Relaxed surfaces of Sc3MgNi4 (R-3m)

Miller indices refer to the conventional cell with roughly a = 4.4 Å, c = 21.8 Å. A slab's termination, or an adsorbate's site, needn't be the most stable one. Unless it was free, the lattice is the bulk crystal's, which may come from another functional.

A (11-20) slab (4 Mg, 16 Ni and 12 Sc atoms), relaxed in RPBE:
32
Lattice="7.7715 0 0 -2.6002 7.3391 0 0 0 21.643" pbc="T T F"
Sc 0 0 7.383
Mg 2.586 3.67 7.39
Sc 5.104 1.817 7.463
Sc 0.067 5.522 7.463
Ni 2.516 0.889 7.679
Ni -0.058 2.712 7.72
Ni 5.23 4.628 7.72
Ni 2.656 6.45 7.679
Ni 6.506 0.921 9.567
Ni 3.946 2.738 9.623
Ni 1.226 4.601 9.623
Ni -1.334 6.418 9.567
Mg 3.886 0 9.743
Sc 1.351 1.869 9.726
Sc 3.82 5.47 9.726
Sc -1.3 3.67 9.751
Sc 0 0 11.892
Sc 5.121 1.801 11.917
Mg 2.586 3.67 11.9
Sc 0.051 5.538 11.917
Ni 2.526 0.932 12.02
Ni 2.645 6.407 12.02
Ni -0.034 2.748 12.076
Ni 5.206 4.591 12.076
Ni 6.53 0.958 13.923
Ni -1.358 6.381 13.923
Ni 3.956 2.781 13.964
Ni 1.216 4.559 13.964
Sc 1.368 1.852 14.18
Sc 3.804 5.487 14.18
Mg 3.886 0 14.253
Sc -1.3 3.67 14.26

A (11-20) slab with Cl added as an adsorbate (1 Cl, 4 Mg, 16 Ni and 12 Sc atoms), relaxed in RPBE with the first 16 atoms held:
33
Lattice="7.7715 0 0 -2.6002 7.3391 0 0 0 21.643" pbc="T T F"
Sc 0 0 6.133
Mg 2.586 3.67 6.14
Sc 5.104 1.817 6.213
Sc 0.067 5.522 6.213
Ni 2.516 0.889 6.429
Ni 2.656 6.45 6.429
Ni -0.058 2.712 6.47
Ni 5.23 4.628 6.47
Ni 6.506 0.921 8.317
Ni -1.334 6.418 8.317
Ni 3.946 2.738 8.373
Ni 1.226 4.601 8.373
Mg 3.886 0 8.493
Sc 1.351 1.869 8.476
Sc -1.3 3.67 8.501
Sc 3.82 5.47 8.476
Mg 2.574 3.657 10.647
Sc -2.595 7.338 10.642
Sc 5.121 1.807 10.656
Sc 0.041 5.535 10.652
Ni 2.505 0.947 10.793
Ni 5.207 4.575 10.838
Ni 2.646 6.397 10.787
Ni -0.031 2.743 10.917
Ni 6.474 0.897 12.605
Ni 1.209 4.613 12.638
Ni 3.941 2.758 12.689
Ni -1.343 6.356 12.659
Sc 3.81 5.462 12.923
Mg 1.267 7.338 12.986
Sc 1.329 1.838 13.09
Sc 6.481 3.633 13.157
Cl 0.041 2.682 15.154

A (11-20) slab with Cl added as an adsorbate (1 Cl, 4 Mg, 16 Ni and 12 Sc atoms), relaxed in RPBE with the first 16 atoms held:
33
Lattice="7.7715 0 0 -2.6002 7.3391 0 0 0 21.643" pbc="T T F"
Sc 0 0 6.133
Mg 2.586 3.67 6.14
Sc 5.104 1.817 6.213
Sc 0.067 5.522 6.213
Ni 2.516 0.889 6.429
Ni 2.656 6.45 6.429
Ni -0.058 2.712 6.47
Ni 5.23 4.628 6.47
Ni 6.506 0.921 8.317
Ni -1.334 6.418 8.317
Ni 3.946 2.738 8.373
Ni 1.226 4.601 8.373
Mg 3.886 0 8.493
Sc 1.351 1.869 8.476
Sc -1.3 3.67 8.501
Sc 3.82 5.47 8.476
Sc 0 0 10.623
Mg 2.586 3.67 10.623
Sc 5.132 1.81 10.672
Sc 0.04 5.529 10.672
Ni 2.521 0.943 10.794
Ni 2.65 6.396 10.794
Ni -0.029 2.75 10.854
Ni 5.201 4.589 10.854
Ni 6.54 0.921 12.632
Ni -1.369 6.418 12.632
Ni 3.915 2.774 12.659
Ni 1.256 4.566 12.659
Mg 3.886 0 12.993
Sc 1.357 1.857 12.964
Sc 3.815 5.483 12.964
Sc -1.3 3.67 13.228
Cl -1.3 3.67 15.59

A (11-20) slab with OH added as an adsorbate (1 H, 4 Mg, 16 Ni, 1 O and 12 Sc atoms), relaxed in RPBE with the first 16 atoms held:
34
Lattice="7.7715 0 0 -2.6002 7.3391 0 0 0 21.643" pbc="T T F"
Sc 0 0 6.133
Mg 2.586 3.67 6.14
Sc 5.104 1.817 6.213
Sc 0.067 5.522 6.213
Ni 2.516 0.889 6.429
Ni 2.656 6.45 6.429
Ni -0.058 2.712 6.47
Ni 5.23 4.628 6.47
Ni 6.506 0.921 8.317
Ni -1.334 6.418 8.317
Ni 3.946 2.738 8.373
Ni 1.226 4.601 8.373
Mg 3.886 0 8.493
Sc 1.351 1.869 8.476
Sc -1.3 3.67 8.501
Sc 3.82 5.47 8.476
Sc 5.112 1.791 10.649
Sc 5.164 7.328 10.629
Mg 2.579 3.653 10.67
Sc 0.047 5.53 10.675
Ni 2.511 0.93 10.759
Ni -0.038 2.729 10.847
Ni 5.21 4.576 10.816
Ni 2.614 6.351 10.833
Ni 6.483 0.903 12.612
Ni 3.978 2.748 12.713
Ni -1.364 6.395 12.663
Ni 1.314 4.641 12.753
Sc 3.844 5.483 12.938
Mg 3.881 0.004 13.003
Sc 1.351 1.841 13.011
Sc -1.28 3.646 13.063
O 0.443 3.302 14.309
H 0.681 3.634 15.187
